Relaxed structures: P-3m1 CaO2H2(0001) on R-3m GaGeTe(0001)

4 cells of CaO2H2(0001) on 3 of GaGeTe(0001), with [2-1-10] along [10-10]; the film is strained by −1.7% and −1.7% in the plane and +1.2% along its normal. The learned potential PET-MAD placed the film on the substrate, for up to three pairs of terminations. DFT then relaxed up to 6 Å on each side of the interface, with the rest of the substrate held and the rest of the film rigid, and the same atoms of each slab alone.

The interface (16 Ca, 12 Ga, 12 Ge, 32 H, 32 O and 12 Te atoms), relaxed in r2SCAN+rVV10:
116
Lattice="0 7.0215 0 -6.0808 -3.5107 0 0 0 56" pbc="T T F"
Te -4.046 0.002 7.443
Te -6.073 3.513 7.443
Te -2.019 3.513 7.443
Ga -6.074 1.173 8.7
Ga -2.021 1.173 8.7
Ga -4.047 4.684 8.7
Ge -6.08 1.17 11.123
Ge -2.026 1.17 11.123
Ge -4.053 4.681 11.123
Ge -2.027 -1.17 11.935
Ge -4.054 2.341 11.935
Ge 0 2.341 11.935
Ga -2.027 -1.17 14.36
Ga -4.054 2.341 14.36
Ga 0 2.341 14.36
Te -4.054 0 15.62
Te 0 0 15.62
Te -2.027 3.511 15.62
Te -2.027 -1.17 19.186
Te -4.054 2.341 19.186
Te 0 2.341 19.186
Ga -4.054 0 20.445
Ga 0 0 20.445
Ga -2.027 3.511 20.445
Ge -4.054 0 22.87
Ge 0 0 22.87
Ge -2.027 3.511 22.87
Ge -6.079 1.173 23.666
Ge -2.029 1.168 23.665
Ge -4.05 4.678 23.666
Ga -6.075 1.189 26.09
Ga -2.045 1.165 26.09
Ga -4.038 4.67 26.09
Te 0 2.34 27.302
Te -2.025 -1.169 27.365
Te -4.052 2.342 27.375
H -2.93 0.579 29.849
H -6.067 2.386 29.849
H -2.94 4.202 29.849
H -6.014 -1.121 29.917
O -2.961 0.624 30.806
O -6.029 2.393 30.807
O -2.963 4.16 30.807
O -6.009 -1.117 30.875
Ca -3.984 2.392 31.931
Ca -3.979 -1.118 31.993
Ca -0.944 0.634 31.994
Ca -0.946 4.151 31.994
O -4.988 0.653 33.139
O -1.975 2.393 33.139
O -4.987 4.132 33.139
O -1.957 -1.117 33.165
H -1.949 -1.124 34.128
H -4.971 0.667 34.102
H -1.999 2.39 34.102
H -4.977 4.116 34.102
H -6.014 -1.118 34.656
H -2.963 0.625 34.656
H -6.007 2.389 34.656
H -2.97 4.149 34.656
O -6.011 -1.12 35.62
O -2.971 0.635 35.62
O -6.011 2.391 35.62
O -2.971 4.146 35.62
Ca -3.984 -1.12 36.794
Ca -0.943 0.636 36.794
Ca -3.984 2.391 36.794
Ca -0.943 4.146 36.794
O -4.997 -2.877 37.966
O -1.957 -1.122 37.966
O -4.997 0.634 37.966
O -1.957 2.389 37.966
H -4.996 -2.877 38.933
H -1.955 -1.121 38.933
H -4.996 0.634 38.933
H -1.955 2.389 38.933
H -6.011 -1.119 39.437
H -2.97 0.636 39.437
H -6.011 2.392 39.437
H -2.97 4.147 39.437
O -6.011 -1.12 40.404
O -2.971 0.635 40.404
O -6.011 2.391 40.404
O -2.971 4.146 40.404
Ca -3.984 -1.12 41.578
Ca -0.943 0.636 41.578
Ca -3.984 2.391 41.578
Ca -0.943 4.146 41.578
O -4.997 -2.877 42.75
O -1.957 -1.122 42.75
O -4.997 0.634 42.75
O -1.957 2.389 42.75
H -4.998 -2.876 43.712
H -1.957 -1.12 43.712
H -4.998 0.635 43.712
H -1.957 2.39 43.712
H -6.014 -1.121 44.291
H -2.974 0.634 44.291
H -6.014 2.389 44.291
H -2.974 4.145 44.291
O -6.012 -1.12 45.252
O -2.972 0.636 45.252
O -6.012 2.391 45.252
O -2.972 4.146 45.252
Ca -3.985 -1.12 46.428
Ca -0.944 0.636 46.428
Ca -3.985 2.391 46.428
Ca -0.944 4.146 46.428
O -5 -2.877 47.584
O -1.959 -1.122 47.584
O -5 0.634 47.584
O -1.959 2.389 47.584
H -4.99 -2.875 48.541
H -1.95 -1.12 48.541
H -4.99 0.636 48.541
H -1.95 2.391 48.541

The strained slab of P-3m1 CaO2H2(0001) alone (16 Ca, 32 H and 32 O atoms), relaxed in r2SCAN+rVV10:
80
Lattice="0 7.0215 0 -6.0808 -3.5107 0 0 0 32" pbc="T T F"
H -6.002 -1.118 6.654
H -2.961 0.638 6.654
H -6.002 2.393 6.654
H -2.961 4.148 6.654
O -6.006 -1.113 7.612
O -2.966 0.642 7.612
O -6.006 2.398 7.612
O -2.966 4.153 7.612
Ca -3.979 -1.114 8.771
Ca -0.939 0.642 8.771
Ca -3.979 2.397 8.771
Ca -0.939 4.152 8.771
O -4.993 -2.869 9.94
O -1.952 -1.113 9.94
O -4.993 0.642 9.94
O -1.952 2.397 9.94
H -4.992 -2.872 10.903
H -1.951 -1.116 10.903
H -4.992 0.639 10.903
H -1.951 2.395 10.903
H -6.011 -1.12 11.472
H -2.971 0.635 11.472
H -6.011 2.39 11.472
H -2.971 4.146 11.472
O -6.016 -1.118 12.434
O -2.975 0.637 12.434
O -6.016 2.392 12.434
O -2.975 4.148 12.434
Ca -3.988 -1.118 13.608
Ca -0.948 0.637 13.608
Ca -3.988 2.392 13.608
Ca -0.948 4.148 13.608
O -5.002 -2.876 14.781
O -1.961 -1.12 14.781
O -5.002 0.635 14.781
O -1.961 2.391 14.781
H -5 -2.875 15.748
H -1.96 -1.12 15.748
H -5 0.635 15.748
H -1.96 2.391 15.748
H -6.015 -1.118 16.252
H -2.975 0.638 16.252
H -6.015 2.393 16.252
H -2.975 4.149 16.252
O -6.016 -1.118 17.218
O -2.975 0.637 17.218
O -6.016 2.392 17.218
O -2.975 4.148 17.218
Ca -3.988 -1.118 18.392
Ca -0.948 0.637 18.392
Ca -3.988 2.392 18.392
Ca -0.948 4.148 18.392
O -5.002 -2.876 19.565
O -1.961 -1.12 19.565
O -5.002 0.635 19.565
O -1.961 2.391 19.565
H -5.002 -2.874 20.527
H -1.962 -1.119 20.527
H -5.002 0.637 20.527
H -1.962 2.392 20.527
H -6.019 -1.12 21.106
H -2.979 0.636 21.106
H -6.019 2.391 21.106
H -2.979 4.146 21.106
O -6.017 -1.118 22.067
O -2.976 0.637 22.067
O -6.017 2.392 22.067
O -2.976 4.148 22.067
Ca -3.989 -1.118 23.243
Ca -0.949 0.637 23.243
Ca -3.989 2.392 23.243
Ca -0.949 4.148 23.243
O -5.004 -2.876 24.399
O -1.964 -1.12 24.399
O -5.004 0.635 24.399
O -1.964 2.39 24.399
H -4.995 -2.873 25.356
H -1.955 -1.118 25.356
H -4.995 0.637 25.356
H -1.955 2.393 25.356
